Relaxed structures: amorphous SiO2/HfO2 with an oxide layer of 75% Y and 25% Yb

Each slab has the added oxide between SiO2 below and HfO2 above. Learned potentials melted, quenched and relaxed it. DFT then relaxed only its middle, for up to 12 steps.

A slab (Hf24O108Si24Y6Yb2), relaxed in r2SCAN:
164
Lattice="10.5 0 0 0 10.5 0 0 0 29" pbc="T T F"
O 8.038 7.598 5.186
O 9.515 9.741 5.209
O 1.297 8.131 5.272
O 1.598 0.231 5.436
O 1.614 5.299 5.389
O 8.597 4.931 5.572
O 2.584 2.646 5.686
O 6.602 9.758 5.665
Si 8.099 9.102 5.816
Si 0.568 9.525 5.769
O 4.185 0.449 6.147
Si 1.216 6.733 6.112
O 0.085 3.268 6.184
Si 1.607 3.85 6.194
Si 8.619 6.443 6.15
Si 2.69 1.112 6.269
Si 9.147 3.828 6.647
O 10.165 6.702 6.552
O 7.977 2.748 6.813
Si 5.559 10.349 6.805
O 2.138 6.81 7.448
O 8.351 9.051 7.428
O 0.426 9.484 7.396
O 7.773 6.522 7.523
O 6.371 1.012 7.552
O 2.039 4.202 7.712
O 2.243 1.185 7.838
O 9.152 0.88 8.013
Si 7.746 1.691 8.009
O 5.19 9.317 8.037
O 9.245 4.48 8.156
Si 9.56 9.828 8.183
Si 2.451 5.575 8.46
Si 8.066 5.465 8.703
O 4.051 5.562 8.706
O 6.657 4.666 8.783
Si 2.782 1.424 9.338
O 4.248 0.789 9.442
O 7.509 2.228 9.521
Si 5.376 5.284 9.613
Si 5.073 9.891 9.625
O 9.619 9.366 9.706
O 2.769 2.997 9.8
O 1.534 5.365 9.788
O 8.565 6.028 10.107
O 6.469 10.446 10.295
O 6.049 6.581 10.406
O 1.97 0.713 10.58
Si 1.915 4.082 10.728
O 4.856 4.254 10.715
O 4.361 8.893 10.728
Si 6.998 1.417 10.83
Si 7.503 6.642 11.169
Si 9.682 8.687 11.186
O 0.329 7.576 11.273
O 0.918 2.913 11.424
O 8.113 8.095 11.539
O 5.865 2.189 11.688
O 8.172 1.287 11.908
Si 1.992 1.687 11.886
Si 4.753 3.307 12
O 2.495 4.793 12.018
O 3.496 2.233 12.306
O 9.822 9.822 12.321
Si 4.283 8.626 12.385
O 7.447 5.653 12.459
Y 1.149 6.397 12.807
O 4.294 7.002 12.775
O 10.026 4.935 12.971
O 5.533 9.431 13.043
Y 9.748 2.25 13.059
O 2.976 9.287 13.139
O 1.369 1.172 13.246
O 4.923 4.288 13.285
Si 8.507 5.077 13.546
Y 7.638 10.237 13.595
Si 4.471 5.775 13.865
O 10.351 7.758 14.011
Yb 0.557 9.821 14.004
Yb 4.336 0.44 14.173
O 8.319 3.565 14.172
O 9.47 0.694 14.462
O 6.279 1.228 14.487
O 2.98 5.499 14.553
O 8.408 5.937 14.921
O 5.525 6.095 15.046
O 3.745 2.165 15.335
O 7.689 8.906 15.432
Hf 2.822 3.815 15.668
Hf 9.33 7.613 15.673
O 0.89 3.144 15.781
Y 9.414 4.16 16.102
O 4.866 10.215 16.108
O 0.258 9.1 16.161
O 0.115 6.045 16.317
Y 5.805 2.089 16.412
O 4.63 4.178 16.793
Hf 6.272 9.221 16.92
Hf 5.944 5.748 16.966
O 7.38 4.246 17.298
O 7.802 7.187 17.338
O 5.163 7.563 17.345
O 7.13 0.472 17.482
O 2.334 0.397 17.581
O 2.259 4.18 17.635
O 2.415 7.547 17.646
Y 0.93 2.123 17.874
O 9.258 2.397 17.907
Hf 1.156 9.262 17.925
Hf 1.104 5.972 18.064
O 10.35 0.12 18.622
O 4.705 2.171 18.568
O 10.146 4.687 18.57
O 10.455 7.623 18.665
Hf 8.46 0.669 18.931
O 4.899 5.656 18.89
O 4.909 9.442 18.916
Hf 3.761 3.973 19.004
Hf 3.907 7.585 19.008
Hf 3.682 0.505 19.108
Hf 8.379 3.942 19.076
Hf 8.559 7.473 19.148
O 7.773 9.25 19.499
O 2.344 2.292 19.606
O 2.424 5.778 19.631
O 7.653 5.76 19.646
O 2.422 9.237 19.627
O 7.482 2.257 19.69
O 3.586 0.511 21.23
O 8.836 0.51 21.234
O 3.583 4.011 21.232
O 8.835 4.01 21.236
O 3.586 7.511 21.229
O 8.837 7.509 21.234
O 1.057 0.51 21.422
O 6.308 0.511 21.426
O 1.056 4.011 21.427
O 6.306 4.008 21.426
O 1.057 7.511 21.426
O 6.31 7.509 21.425
Hf 2.171 2.262 21.713
Hf 7.423 2.261 21.718
Hf 2.171 5.762 21.713
Hf 7.422 5.758 21.717
Hf 2.173 9.261 21.711
Hf 7.424 9.26 21.716
Hf 4.836 0.509 22.816
Hf 10.088 0.509 22.817
Hf 4.835 4.008 22.817
Hf 10.086 4.01 22.82
Hf 4.836 7.509 22.813
Hf 10.087 7.51 22.819
O 0.734 2.258 23.24
O 3.54 2.262 23.188
O 5.982 2.259 23.243
O 8.792 2.262 23.193
O 0.733 5.761 23.241
O 3.539 5.765 23.187
O 5.981 5.758 23.238
O 8.79 5.761 23.192
O 0.734 9.26 23.239
O 3.541 9.263 23.186
O 5.982 9.258 23.239
O 8.791 9.263 23.191

A slab (Hf24O108Si24Y6Yb2), relaxed in r2SCAN:
164
Lattice="10.5 0 0 0 10.5 0 0 0 29" pbc="T T F"
O 3.55 8.438 5.107
O 6.117 7.909 5.169
O 8.722 7.001 5.34
O 0.806 8.001 5.302
O 2.307 5.9 5.548
Si 2.321 7.546 5.729
O 5.354 0.035 5.766
O 6.654 5.325 5.809
Si 4.986 8.916 5.794
Si 7.18 6.887 5.899
O 6.625 2.439 6.171
Si 10.06 7.42 6.206
O 7.717 10.283 6.635
Si 6.469 0.862 6.691
O 0.992 3.598 6.742
Si 6.401 3.985 6.752
Si 1.484 5.181 6.797
O 0.138 6.085 6.966
O 4.889 4.062 7.322
O 2.421 7.739 7.344
O 9.618 8.591 7.257
O 7.299 7.582 7.385
O 4.834 8.659 7.4
Si 8.091 9.01 7.622
O 7.447 4.266 7.951
O 2.571 5.163 8.023
Si 1.266 2.675 8.077
O 0.709 1.144 8.19
Si 3.432 8.661 8.194
O 2.777 10.134 8.187
O 6.251 1.048 8.316
O 2.889 2.609 8.268
Si 3.678 4.028 8.388
O 7.815 9.532 9.116
Si 1.805 0.397 9.198
O 0.307 3.24 9.331
O 8.66 1.493 9.359
Si 7.655 4.884 9.418
Si 7.338 0.548 9.46
O 8.55 6.195 9.489
O 3.571 8.012 9.645
O 3.972 4.25 9.948
O 0.945 9.886 10.045
Si 9.533 2.606 10.159
O 6.29 5.268 10.169
O 10.166 7.812 10.262
O 2.615 1.197 10.412
O 8.467 3.847 10.398
O 5.997 2.78 10.712
Si 5.274 4.231 10.895
Si 9.115 6.791 10.884
O 6.752 0.449 10.978
Si 0.512 8.833 11.131
Si 3.415 8.125 11.244
O 3.742 9.651 11.631
O 9.752 2.172 11.699
O 1.81 7.908 11.666
Si 3.213 0.649 11.827
O 7.982 7.567 11.767
Si 6.089 1.657 11.875
O 9.816 5.793 11.953
O 4.347 7.14 12.014
O 4.55 1.405 12.374
O 10.274 9.441 12.388
O 5.126 4.419 12.451
Y 8.767 3.979 12.857
O 2.056 0.657 12.98
O 7.121 1.979 13.098
Y 9.101 0.568 13.308
Si 7.905 7.889 13.358
Yb 4.888 6.084 13.631
O 7.396 9.412 13.595
Y 0.932 6.838 13.658
O 6.923 6.805 14.079
O 10.342 4.943 14.335
O 2.761 5.914 14.318
O 9.274 7.698 14.286
Si 1.665 10.343 14.343
O 9.595 2.523 14.396
O 2.045 8.765 14.396
O 7.571 4.205 14.787
O 0.16 0.002 14.9
O 1.726 2.969 14.927
Si 0.208 3.511 15.079
O 2.805 0.33 15.481
O 5.306 1.45 15.464
Hf 7.104 2.389 15.485
O 4.528 7.581 15.479
Y 6.19 9.775 15.451
O 7.983 0.554 15.556
O 4.347 4.129 15.617
Y 8.486 6.016 15.724
Hf 3.432 2.394 15.781
Hf 3.46 5.822 16.229
Hf 3.201 8.9 16.261
Yb 9.373 9.267 16.312
O 10.366 3.887 16.619
O 2.06 7.328 16.586
O 7.398 8.478 16.702
O 10.037 7.282 16.761
O 7.046 2.594 17.424
O 4.919 9.277 17.474
O 2.653 2.548 17.594
O 7.508 5.936 17.711
O 4.815 6.134 17.775
O 2.429 5.247 17.855
O 2.406 9.215 18.091
Hf 6.231 7.546 18.155
Hf 0.878 7.635 18.217
Hf 0.846 3.942 18.341
O 10.224 9.354 18.323
O 10.373 5.68 18.929
O 0.041 2.343 19.023
O 4.875 0.936 19.238
Hf 6.506 2.357 19.251
O 4.836 3.665 19.415
Hf 8.449 5.681 19.439
Hf 3.872 9.568 19.393
Hf 3.354 2.284 19.485
Hf 3.66 5.768 19.45
O 4.777 7.748 19.639
Y 9.841 0.521 19.767
O 2.182 7.205 19.844
O 7.479 7.386 19.83
O 7.657 0.796 19.878
O 2.381 0.514 20.001
O 2.269 4.026 19.979
O 7.571 3.983 19.957
O 3.59 2.281 21.585
O 8.839 2.278 21.583
O 3.591 5.77 21.583
O 8.84 5.775 21.583
O 3.593 9.271 21.579
O 8.846 9.273 21.582
O 1.06 2.273 21.774
O 6.311 2.275 21.777
O 1.062 5.772 21.774
O 6.312 5.773 21.779
O 1.066 9.274 21.781
O 6.316 9.272 21.771
Hf 2.177 0.525 22.064
Hf 7.429 0.525 22.059
Hf 2.181 4.024 22.066
Hf 7.429 4.024 22.065
Hf 2.18 7.522 22.061
Hf 7.432 7.522 22.065
Hf 4.843 2.273 23.17
Hf 10.091 2.274 23.168
Hf 4.843 5.771 23.171
Hf 10.094 5.773 23.168
Hf 4.845 9.271 23.163
Hf 10.093 9.272 23.17
O 3.546 0.526 23.535
O 8.794 0.527 23.536
O 3.547 4.03 23.544
O 8.798 4.03 23.541
O 3.55 7.524 23.533
O 8.8 7.525 23.54
O 0.737 0.525 23.593
O 5.987 0.52 23.584
O 0.741 4.021 23.591
O 5.991 4.02 23.595
O 0.742 7.521 23.591
O 5.992 7.525 23.591

A slab (Hf24O108Si24Y6Yb2), relaxed in r2SCAN:
164
Lattice="10.5 0 0 0 10.5 0 0 0 29" pbc="T T F"
O 10.174 3.996 5.121
O 0.719 6.55 5.189
O 10.313 9.225 5.282
O 7.575 3.194 5.423
O 9.475 1.37 5.513
O 2.319 4.42 5.5
O 6.128 1.006 5.599
Si 9.132 2.937 5.83
O 4.923 3.544 5.774
Si 0.816 5 5.754
Si 0.765 8.012 5.893
O 4.152 6.164 6.042
O 2.261 8.677 5.953
Si 6.217 2.586 6.1
Si 10.264 0.127 6.166
O 5.412 8.695 6.176
Si 3.755 4.588 6.273
O 3.888 0.28 6.353
O 1.303 0.606 6.382
Si 5.433 10.312 6.494
Si 2.505 10.096 6.755
Si 4.936 7.294 6.918
O 9.269 3.171 7.434
O 0.504 5.069 7.352
O 6.242 6.45 7.366
O 0.287 7.834 7.437
O 9.679 10.195 7.629
O 6.409 2.52 7.726
O 3.454 4.271 7.836
O 8.171 8.088 7.787
O 6.099 10.469 7.976
Si 9.75 4.507 8.219
O 4.032 7.667 8.223
Si 9.619 8.668 8.187
O 8.523 5.543 8.345
O 2.544 9.824 8.347
Si 7.463 6.754 8.358
Si 6.594 1.3 8.787
Si 3.494 8.761 9.324
Si 3.458 3.979 9.455
O 2.067 3.146 9.62
O 10.071 4.045 9.718
O 4.658 2.86 9.781
O 6.895 6.955 9.816
O 9.628 8.651 9.773
O 4.984 8.874 10.108
O 6.809 1.592 10.295
O 3.525 5.173 10.494
Si 0.79 3.321 10.57
O 2.5 8.591 10.571
Si 6.118 7.938 10.838
O 0.376 1.791 10.928
Si 5.663 2.718 11.078
O 6.485 4.122 11.248
Si 8.958 8.787 11.271
O 7.289 8.974 11.354
O 0.9 4.358 11.787
O 9.49 10.224 11.751
O 5.769 6.844 12.007
O 9.357 7.451 12.001
Si 0.216 0.699 12.103
Si 2.548 8.873 12.225
O 5.085 1.981 12.344
Yb 9.634 5.498 12.401
Si 6.193 5.246 12.465
O 1.573 10.27 12.474
Y 2.924 5.507 12.685
O 4.039 9.133 12.743
O 1.867 7.55 12.865
O 4.889 4.73 13.197
O 7.629 5.292 13.241
O 10.443 1.474 13.49
O 2.418 3.86 13.946
Y 5.848 9.258 14.054
O 0.057 5.522 14.219
Y 4.025 2.401 14.292
O 10.283 9.057 14.415
Hf 0.891 0.237 14.839
O 7.448 0.066 14.891
O 7.412 7.887 14.851
O 3.244 6.384 14.964
Hf 0.785 3.648 15.091
Y 1.168 7.312 15.12
O 4.52 0.18 15.189
O 2.279 9.318 15.329
O 1.862 1.85 15.355
O 5.696 3.169 15.363
Y 8.045 5.858 15.528
Hf 8.722 9.173 15.641
O 9.17 3.667 15.712
Y 7.568 2.055 15.852
O 4.67 8.22 15.99
O 5.811 5.752 16.064
Si 4.377 6.549 16.104
Si 3.708 9.599 16.086
O 10.011 0.388 16.253
O 9.732 7.397 16.317
O 1.116 4.459 16.757
Hf 5.101 3.871 17.218
O 3.532 2.759 17.488
O 3.82 5.793 17.479
O 6.241 2.274 17.564
O 3.374 9.885 17.604
O 8.449 9.381 17.715
O 8.471 5.742 17.756
O 1.649 7.529 17.801
O 8.654 2.11 17.861
Yb 9.858 3.993 18.021
Hf 9.903 0.543 18.292
Hf 10.108 7.41 18.294
O 0.713 2.064 18.596
O 0.436 9.402 18.899
O 6.034 4.304 18.99
O 0.401 5.708 19.034
Hf 2.408 5.912 19.01
Hf 2.589 2.299 19.147
O 6.244 7.539 19.074
Hf 2.417 9.208 19.192
Hf 7.191 2.188 19.312
O 6.196 0.424 19.39
Hf 7.239 5.839 19.371
Hf 7.181 9.255 19.372
O 3.141 0.526 19.834
O 8.529 3.993 19.813
O 3.109 4.129 19.764
O 3.273 7.524 19.828
O 8.736 7.56 19.811
O 8.671 0.537 19.851
O 2.132 2.304 21.44
O 7.383 2.306 21.444
O 2.123 5.79 21.443
O 7.373 5.79 21.444
O 2.131 9.294 21.442
O 7.383 9.294 21.442
O 4.657 2.299 21.637
O 9.906 2.296 21.634
O 4.649 5.798 21.643
O 9.9 5.792 21.639
O 4.653 9.295 21.638
O 9.907 9.291 21.631
Hf 3.542 0.548 21.926
Hf 8.793 0.543 21.924
Hf 3.536 4.047 21.929
Hf 8.783 4.043 21.93
Hf 3.536 7.545 21.93
Hf 8.788 7.541 21.927
Hf 0.874 2.295 23.022
Hf 6.125 2.298 23.027
Hf 0.869 5.791 23.026
Hf 6.12 5.796 23.03
Hf 0.873 9.291 23.022
Hf 6.123 9.295 23.024
O 2.164 0.547 23.391
O 7.416 0.548 23.391
O 10.225 0.541 23.449
O 2.16 4.044 23.4
O 7.41 4.047 23.405
O 2.161 7.543 23.397
O 7.413 7.543 23.395
O 4.976 0.547 23.452
O 4.969 4.047 23.459
O 10.219 4.042 23.456
O 10.222 7.544 23.455
O 4.971 7.55 23.46

A slab (Hf24O108Si24Y6Yb2), relaxed in r2SCAN:
164
Lattice="10.5 0 0 0 10.5 0 0 0 29" pbc="T T F"
O 3.506 0.895 5.048
O 6.03 0.002 5.176
O 0.724 1.404 5.199
O 8.492 1.073 5.277
O 3.828 8.836 5.487
Si 4.524 10.298 5.712
Si 2.151 1.126 5.931
O 1.508 7.546 6.049
Si 7.138 0.727 6.121
Si 9.848 1.529 6.056
O 7.426 4.479 6.105
O 4.62 3.964 6.161
O 1.972 4.996 6.258
O 9.909 5.659 6.339
O 9.697 3.078 6.463
Si 2.565 8.672 6.532
O 6.497 2.115 6.692
Si 0.924 6.165 6.723
O 1.912 10.171 6.653
O 2.488 2.455 6.827
Si 6.124 3.7 6.764
Si 3.104 3.962 6.828
Si 8.919 4.444 6.811
O 4.598 0.019 7.35
O 7.571 10.186 7.305
O 9.974 0.565 7.369
O 3.237 8.404 8.006
Si 8.942 10.105 8.187
O 6.092 4.233 8.307
O 3.309 4.565 8.293
O 0.801 6.593 8.292
O 8.658 4.427 8.429
O 9.435 8.549 8.422
Si 4.135 9.627 8.634
Si 7.354 3.979 9.294
Si 0.1 7.744 9.258
O 5.426 9.015 9.428
O 8.839 0.275 9.658
O 7.361 2.404 9.674
O 1.104 8.941 9.735
O 3.307 10.365 9.797
O 1.175 1.179 9.899
Si 3.078 4.521 9.859
O 1.661 3.801 10.174
Si 1.784 10.251 10.368
Si 8.537 1.635 10.482
O 9.755 2.744 10.512
O 7.286 4.808 10.648
O 3.311 6.011 10.561
O 10.019 7.004 10.556
Si 0.838 2.534 10.722
O 4.277 3.866 10.82
Si 5.77 8.931 10.988
O 7.269 9.088 11.317
Si 4.196 5.245 11.75
O 8.244 1.283 12.013
O 1.646 10.236 11.991
O 4.651 8.797 12.061
Si 7.164 5.229 12.193
O 5.616 5.891 12.236
Si 9.864 6.926 12.187
O 1.131 2.269 12.319
O 8.417 6.193 12.487
O 0.584 5.954 12.713
O 3.169 4.96 12.948
O 9.829 8.352 12.892
Si 1.188 0.827 13.123
Yb 8.293 9.753 13.052
O 7.156 4.095 13.352
Si 1.917 5.807 13.636
O 10.198 0.643 13.834
Yb 8.508 2.413 13.956
O 2.598 7.244 14.021
O 6.851 8.278 14.02
Y 4.514 8.29 14.199
O 2.186 0.774 14.39
O 7.366 0.792 14.413
O 1.676 5.017 15.025
O 4.832 6.5 15.414
Y 6.494 5.006 15.599
Si 7.227 8.135 15.579
Y 3.446 2.034 15.787
O 8.257 3.626 15.752
Y 0.361 0.092 16.013
O 5.044 0.756 15.954
O 8.383 9.251 15.973
Y 2.805 6.387 16.248
Hf 6.947 0.43 16.316
O 7.68 6.783 16.293
O 5.857 8.829 16.283
O 4.959 3.622 16.396
O 1.905 8.464 16.528
O 9.013 1.297 16.59
O 1.347 1.919 16.766
Hf 8.637 3.019 17.59
O 6.809 1.911 17.856
O 2.851 4.765 17.948
O 7.037 4.45 18.043
O 0.093 7.05 18.111
O 0.034 9.767 18.128
O 3.531 2.196 18.198
O 10.326 4.074 18.17
Y 8.688 8.254 18.218
O 3.416 9.886 18.24
O 6.941 9.893 18.218
Hf 1.636 3.147 18.318
Hf 5.303 3.206 18.329
Hf 5.149 8.705 18.303
O 3.615 7.283 18.43
Hf 1.667 8.406 18.492
O 6.362 7.256 18.862
O 8.854 1.671 19.391
Hf 10.387 5.673 19.627
Hf 3.454 0.671 19.703
Hf 7.063 0.664 19.728
O 1.515 1.656 19.674
Hf 7.11 5.617 19.725
Hf 3.196 5.718 19.7
Hf 10.386 0.417 19.776
O 8.728 6.809 19.817
O 5.3 1.738 19.89
O 5.106 4.631 19.946
O 1.623 6.886 19.999
O 5.166 9.659 20.14
O 1.677 4.334 20.161
O 8.685 4.37 20.213
O 1.677 9.676 20.193
O 8.686 9.705 20.185
O 3.423 0.304 21.808
O 6.927 0.305 21.809
O 10.428 0.306 21.803
O 3.414 5.555 21.8
O 6.919 5.554 21.796
O 10.429 5.554 21.8
O 3.426 3.028 22
O 6.93 3.029 21.997
O 10.429 3.028 22.002
O 3.422 8.279 22.001
O 6.924 8.278 21.992
O 10.422 8.28 21.995
Hf 1.677 4.146 22.288
Hf 5.176 4.144 22.282
Hf 8.68 4.143 22.284
Hf 1.672 9.396 22.288
Hf 5.174 9.396 22.291
Hf 8.674 9.396 22.288
Hf 3.428 1.559 23.391
Hf 6.929 1.561 23.391
Hf 10.428 1.557 23.392
Hf 3.42 6.806 23.385
Hf 6.921 6.809 23.38
Hf 10.422 6.81 23.385
O 1.675 0.265 23.763
O 5.177 0.266 23.764
O 8.682 0.266 23.761
O 1.679 2.708 23.818
O 5.18 2.708 23.811
O 8.678 2.709 23.818
O 1.673 5.516 23.762
O 5.17 5.515 23.75
O 8.673 5.518 23.752
O 1.669 7.959 23.815
O 5.174 7.956 23.813
O 8.67 7.958 23.812

A slab (Hf24O108Si24Y6Yb2), relaxed in r2SCAN:
164
Lattice="10.5 0 0 0 10.5 0 0 0 29" pbc="T T F"
O 4.682 3.587 5.287
O 3.889 1.062 5.372
O 7.399 4.626 5.399
O 5.248 6.187 5.365
O 4.439 8.883 5.462
O 2.062 2.992 5.724
O 0.279 1.008 5.804
Si 5.783 4.693 5.783
Si 3.622 2.554 6.011
O 9.86 3.636 5.976
O 9.553 6.292 6.133
O 8.658 9.953 6.06
Si 5.192 7.603 6.16
Si 4.602 10.347 6.169
O 6.201 0.14 6.336
Si 0.587 2.57 6.296
Si 8.778 4.847 6.3
O 6.732 8.081 6.437
O 0.325 8.695 6.571
Si 10.162 10.208 6.601
Si 7.301 9.563 6.839
Si 10.303 7.266 7.225
O 5.727 4.439 7.375
O 4.367 7.405 7.53
O 3.867 2.398 7.63
O 4.069 10.345 7.714
O 8.222 4.952 7.846
O 1.017 6.368 7.841
O 0.714 2.523 7.912
O 10.142 0.188 8.155
O 7.586 9.566 8.442
Si 6.739 4.906 8.533
O 9.318 7.638 8.469
Si 4.22 1.172 8.656
O 5.853 1.405 8.896
Si 10.347 1.604 8.923
Si 4.479 6.776 9.003
O 8.733 2.073 9.11
O 5.91 6.053 9.249
O 3.186 5.882 9.32
Si 1.578 6.25 9.417
Si 8.475 8.632 9.482
Si 7.146 2.085 9.567
O 6.9 3.707 9.653
O 4.582 8.017 10.008
O 3.438 1.053 10.056
O 0.972 4.894 10.073
O 0.468 1.314 10.349
O 1.374 7.539 10.423
O 9.143 9.78 10.412
O 7.795 7.552 10.467
O 7.137 1.595 11.118
O 2.864 3.305 11.105
Si 10.1 0.246 11.309
Si 3.317 1.796 11.52
Si 1.574 4.27 11.485
Si 4.59 8.585 11.529
O 5.606 9.877 11.506
O 3.076 9.133 11.728
Si 1.619 8.447 11.834
Y 8.585 3.701 11.927
O 6.88 5.397 11.868
Si 7.877 6.707 11.892
O 0.65 9.744 11.941
Si 6.134 0.754 12.123
O 4.846 1.816 12.143
O 9.297 5.865 12.062
O 9.348 1.217 12.312
O 0.313 3.723 12.321
O 2.292 5.409 12.38
Y 4.652 5.417 12.427
O 4.924 7.5 12.629
O 2.443 1.322 12.786
O 7.783 7.754 13.078
O 1.25 7.743 13.231
O 6.643 0.76 13.627
Y 0.333 5.807 13.655
O 7.848 3.234 13.848
O 4.764 4.299 14.104
Si 2.235 0.846 14.356
Y 8.925 1.163 14.44
Y 5.197 2.39 14.575
O 0.672 0.941 14.745
O 2.675 9.85 14.715
Yb 8.074 7.987 15.075
O 10.097 7.257 15.242
Yb 0.812 9.043 15.228
O 9.22 9.723 15.211
O 9.785 4.782 15.31
O 3.199 1.711 15.418
Hf 8.031 4.106 15.646
O 7.029 5.962 15.662
O 6.562 2.395 16.249
O 9.193 2.365 16.428
Y 10.108 6.313 17.227
O 1.599 7.66 17.175
O 8.037 7.769 17.274
O 1.132 10.207 17.254
O 4.848 10.271 17.326
Hf 3.01 0.842 17.361
O 4.733 7.534 17.419
O 4.769 5.048 17.503
O 1.453 5.052 17.479
O 8.181 4.947 17.574
Hf 6.475 6.385 17.629
O 8.187 0.16 17.705
Hf 10.116 1.129 17.679
Hf 6.346 1.1 17.782
Hf 3.069 6.356 17.843
O 1.562 2.14 17.954
O 4.332 2.145 18.134
O 10.019 7.874 18.922
Hf 1.254 8.897 18.91
Hf 8.269 8.98 18.924
Hf 1.153 3.819 18.988
Hf 4.918 3.81 19.018
Hf 4.786 8.921 18.956
O 6.691 2.608 19.051
O 9.887 2.552 19.081
Hf 8.329 3.775 19.125
O 6.524 7.831 19.197
O 2.99 10.281 19.247
O 3.001 7.683 19.332
O 3.042 4.813 19.442
O 10.109 10.343 19.416
O 10.043 5.046 19.457
O 6.52 5.123 19.458
O 6.38 10.333 19.475
O 1.264 3.918 21.095
O 4.763 3.917 21.095
O 8.258 3.919 21.098
O 1.273 9.168 21.091
O 4.775 9.167 21.096
O 8.269 9.17 21.092
O 1.266 1.197 21.285
O 4.767 1.196 21.292
O 8.266 1.2 21.289
O 1.267 6.446 21.289
O 4.769 6.447 21.291
O 8.268 6.447 21.29
Hf 3.017 0.083 21.575
Hf 6.517 0.083 21.578
Hf 10.016 0.085 21.571
Hf 3.017 5.333 21.576
Hf 6.516 5.332 21.579
Hf 10.016 5.333 21.578
Hf 1.264 2.669 22.678
Hf 4.763 2.671 22.68
Hf 8.264 2.669 22.682
Hf 1.27 7.921 22.677
Hf 4.772 7.92 22.682
Hf 8.27 7.92 22.679
O 10.019 9.216 23.044
O 3.011 1.525 23.101
O 6.515 1.522 23.106
O 10.016 1.522 23.102
O 3.012 3.968 23.053
O 6.507 3.965 23.056
O 10.009 3.965 23.052
O 3.019 6.777 23.101
O 6.521 6.773 23.107
O 10.021 6.774 23.105
O 3.022 9.219 23.052
O 6.523 9.216 23.054

A slab (Hf24O108Si24Y6Yb2), relaxed in r2SCAN:
164
Lattice="10.5 0 0 0 10.5 0 0 0 29" pbc="T T F"
O 6.951 3.549 5.097
O 6.337 0.711 5.167
O 8.089 6.135 5.423
O 4.456 2.57 5.468
O 9.718 8.455 5.48
Si 6.037 2.273 5.609
O 7.079 8.586 5.649
O 1.895 8.942 5.631
O 0.237 0.528 5.774
Si 8.378 7.651 6.015
O 2.039 2.406 6.105
Si 7.242 4.876 6.07
Si 0.393 9.435 6.073
O 4.548 9.423 6.139
Si 6.135 9.835 6.089
O 3.613 6.975 6.159
O 5.799 5.492 6.463
Si 3.227 8.515 6.487
O 9.952 2.892 6.595
Si 0.662 1.818 6.68
Si 3.451 2.865 6.724
O 3.433 4.455 7.006
Si 4.321 5.8 7.029
O 6.229 2.314 7.207
O 8.01 4.345 7.414
O 8.595 7.397 7.603
O 6.647 10.227 7.586
O 0.296 9.447 7.686
Si 8.977 3.139 7.878
O 3.767 2.085 8.141
O 2.76 8.645 8.06
Si 6.831 1.205 8.207
O 0.946 1.65 8.291
O 8.358 1.677 8.309
O 4.397 6.359 8.526
Si 1.286 8.733 8.748
O 0.512 7.299 8.925
Si 9.361 7.309 9.037
O 9.801 3.503 9.209
O 5.92 1.322 9.564
Si 4.457 2.101 9.589
Si 0.591 2.593 9.574
O 8.945 8.665 9.862
O 4.655 3.632 9.974
O 1.682 3.678 10.003
O 9.017 6.061 10.011
O 1.52 9.68 10.013
Si 4.175 6.576 10.122
O 2.617 6.162 10.337
O 4.387 8.085 10.681
O 3.53 1.444 10.751
O 0.314 1.522 10.761
Si 1.933 4.893 11.063
Si 0.887 0.087 11.167
O 5.105 5.721 11.176
Si 4.707 4.169 11.532
Si 8.944 8.859 11.471
Si 9.407 5.828 11.61
O 0.53 5.414 11.718
O 10.313 9.653 11.894
O 3.105 4.271 12.04
O 7.69 9.63 12.047
O 9.175 7.404 12.221
O 4.588 10.148 12.213
Si 3.479 0.848 12.27
O 5.79 3.246 12.276
Si 4.418 8.498 12.276
O 1.968 0.222 12.382
O 8.52 4.86 12.45
Y 6.633 0.954 12.766
O 3.11 8.041 13.12
O 5.649 7.971 13.146
O 3.83 1.69 13.544
O 8.153 2.125 13.741
Y 1.206 8.943 13.93
Y 7.03 4.251 13.982
Y 7.627 8.33 14.19
O 4.736 4.647 14.361
O 9.556 9.517 14.44
O 6.801 10.441 14.646
O 6.915 6.291 14.694
Yb 4.811 6.637 14.697
Yb 4.119 2.878 15.286
O 0.322 7.403 15.284
O 6.16 2.574 15.429
Hf 7.8 1.507 15.555
O 1.46 9.96 15.773
Y 1.112 5.554 15.956
O 2.908 6.793 16.107
O 2.45 3.857 16.227
Hf 9.971 9.033 16.29
O 8.243 7.915 16.417
O 8.516 3.268 16.492
O 5.29 7.089 16.833
O 8.751 0.175 16.91
Si 3.783 6.973 17.455
O 3.913 2.061 17.61
Y 2.302 10.396 17.804
Hf 7.195 7.124 17.89
O 0.902 5.001 17.995
O 6.292 5.108 18.041
O 0.609 8.984 17.999
O 1.221 1.853 18.14
O 6.196 9.038 18.134
O 6.76 1.751 18.197
Hf 2.428 3.494 18.207
Hf 7.723 3.69 18.205
O 3.597 5.663 18.433
O 3.497 8.305 18.37
O 8.655 5.694 18.579
Hf 7.643 10.384 18.566
O 8.465 8.429 19.031
Hf 5.027 1.822 19.404
O 3.873 0.163 19.462
O 9.219 3.307 19.463
Hf 10.308 5.205 19.614
O 9.162 0.295 19.746
Hf 0.03 1.78 19.737
O 3.857 3.469 19.716
Hf 5.118 5.106 19.68
Hf 10.268 8.883 19.748
Hf 4.954 8.994 19.678
O 5.924 7.045 19.965
O 6.372 3.528 20.12
O 0.605 7.031 20.145
O 6.293 0.064 20.192
O 1.146 3.575 20.161
O 1.116 10.498 20.175
O 5.087 1.799 21.8
O 10.339 1.798 21.794
O 5.088 5.298 21.801
O 10.339 5.299 21.795
O 5.089 8.797 21.8
O 10.339 8.798 21.796
O 2.366 1.793 21.996
O 7.614 1.793 21.996
O 2.366 5.294 21.994
O 7.615 5.294 21.995
O 2.367 8.794 21.992
O 7.616 8.793 21.996
Hf 1.254 0.043 22.279
Hf 6.503 0.042 22.285
Hf 1.254 3.543 22.279
Hf 6.502 3.544 22.284
Hf 1.253 7.043 22.278
Hf 6.503 7.043 22.284
Hf 3.839 1.792 23.385
Hf 9.091 1.793 23.38
Hf 3.838 5.293 23.384
Hf 9.09 5.293 23.381
Hf 3.838 8.792 23.383
Hf 9.091 8.791 23.382
O 2.694 0.043 23.807
O 5.134 0.045 23.757
O 7.946 0.043 23.808
O 10.386 0.047 23.752
O 2.693 3.544 23.807
O 5.135 3.545 23.758
O 7.946 3.544 23.807
O 10.386 3.545 23.751
O 2.693 7.043 23.806
O 5.134 7.046 23.758
O 7.945 7.042 23.809
O 10.386 7.046 23.753
